Relaxed structures from a DFT study of the reaction BH3(g) → BH2* + H* (dissociative adsorption) at neighbouring atoms of two dimers in one row (bare Ge and bare Ge) on clean Si(001)-2×1

They can include metastable forms and reference structures, such as a clean host or a free molecule. Learned potentials proposed many of the starting structures, and made any amorphous part.

A slab (BGe2H35Si110), relaxed in r2SCAN+rVV10 with the first 64 atoms held:
148
Lattice="15.3748 0 0 0 15.3748 0 0 0 25" pbc="T T F"
H 1.922 0.789 6
H 5.766 0.789 6
H 9.609 0.789 6
H 13.453 0.789 6
H 1.922 3.055 6
H 5.766 3.055 6
H 9.609 3.055 6
H 13.453 3.055 6
H 1.922 4.633 6
H 5.766 4.633 6
H 9.609 4.633 6
H 13.453 4.633 6
H 1.922 6.899 6
H 5.766 6.899 6
H 9.609 6.899 6
H 13.453 6.899 6
H 1.922 8.476 6
H 5.766 8.476 6
H 9.609 8.476 6
H 13.453 8.476 6
H 1.922 10.742 6
H 5.766 10.742 6
H 9.609 10.742 6
H 13.453 10.742 6
H 1.922 12.32 6
H 5.766 12.32 6
H 9.609 12.32 6
H 13.453 12.32 6
H 1.922 14.586 6
H 5.766 14.586 6
H 9.609 14.586 6
H 13.453 14.586 6
Si 1.922 1.922 6.968
Si 5.766 1.922 6.968
Si 9.609 1.922 6.968
Si 13.453 1.922 6.968
Si 1.922 5.766 6.968
Si 5.766 5.766 6.968
Si 9.609 5.766 6.968
Si 13.453 5.766 6.968
Si 1.922 9.609 6.968
Si 5.766 9.609 6.968
Si 9.609 9.609 6.968
Si 13.453 9.609 6.968
Si 1.922 13.453 6.968
Si 5.766 13.453 6.968
Si 9.609 13.453 6.968
Si 13.453 13.453 6.968
Si 0 1.922 8.327
Si 3.844 1.922 8.327
Si 7.687 1.922 8.327
Si 11.531 1.922 8.327
Si 0 5.766 8.327
Si 3.844 5.766 8.327
Si 7.687 5.766 8.327
Si 11.531 5.766 8.327
Si 0 9.609 8.327
Si 3.844 9.609 8.327
Si 7.687 9.609 8.327
Si 11.531 9.609 8.327
Si 0 13.453 8.327
Si 3.844 13.453 8.327
Si 7.687 13.453 8.327
Si 11.531 13.453 8.327
Si 3.901 0.003 9.676
Si 7.672 0 9.685
Si 11.588 -0.001 9.687
Si 15.354 0.001 9.686
Si 3.862 3.842 9.684
Si 7.631 3.846 9.688
Si 11.544 3.844 9.688
Si 15.316 3.841 9.676
Si 3.903 7.685 9.677
Si 7.668 7.687 9.687
Si 11.577 7.689 9.69
Si 15.357 7.687 9.682
Si 3.863 11.533 9.682
Si 7.642 11.527 9.69
Si 11.554 11.529 9.684
Si 15.318 11.534 9.676
Si 1.95 0.001 10.939
Si 1.892 3.842 10.938
Si 1.951 7.686 10.937
Si 1.895 11.533 10.938
Si 9.582 3.853 10.962
Si 9.624 7.691 10.966
Si 9.599 11.513 10.961
Si 9.634 15.367 10.955
Si 5.785 0.011 11.127
Si 13.477 0 11.145
Si 5.738 3.842 11.139
Si 13.432 3.832 11.126
Si 5.785 7.681 11.133
Si 13.476 7.687 11.132
Si 5.743 11.535 11.131
Si 13.438 11.543 11.129
Si 1.921 1.922 12.267
Si 9.608 1.921 12.279
Si 1.923 5.764 12.263
Si 9.581 5.782 12.301
Si 1.924 9.61 12.261
Si 9.606 9.595 12.309
Si 9.637 13.437 12.271
Si 1.922 13.454 12.265
Si 5.763 1.921 12.549
Si 5.765 5.758 12.547
Si 13.477 5.752 12.521
Si 5.75 9.611 12.525
Si 13.475 9.618 12.521
Si 5.746 13.467 12.525
Si 13.452 1.924 12.552
Si 13.45 13.456 12.554
Si 7.78 13.448 13.748
Si 3.736 1.816 13.803
Si 11.426 1.817 13.813
Si 0.107 2.029 13.804
Si 7.785 2.035 13.814
Si 0.112 5.652 13.8
Si 7.781 5.683 13.814
Si 11.461 5.792 13.773
Si 3.738 5.872 13.796
Si 3.736 9.503 13.794
Si 7.764 9.611 13.773
Si 11.464 9.611 13.778
Si 0.111 9.72 13.795
Si 0.106 13.347 13.798
Si 11.42 13.523 13.804
Si 3.735 13.568 13.801
Si 0.993 0 14.535
Si 8.721 0.044 14.537
Si 2.851 3.846 14.536
Si 0.989 7.687 14.53
Si 2.857 11.534 14.53
Si 10.505 3.82 14.553
Si 10.851 11.55 14.933
Si 10.972 7.698 15.024
Ge 8.418 11.536 15.037
Ge 8.218 7.664 15.066
Si 8.287 3.854 15.239
Si 10.934 15.363 15.246
Si 3.217 0.004 15.265
Si 0.628 3.842 15.265
Si 3.214 7.688 15.253
Si 0.633 11.533 15.255
B 9.676 7.707 16.547
H 7.861 11.573 16.464
H 9.67 6.665 17.142
H 9.669 8.771 17.102
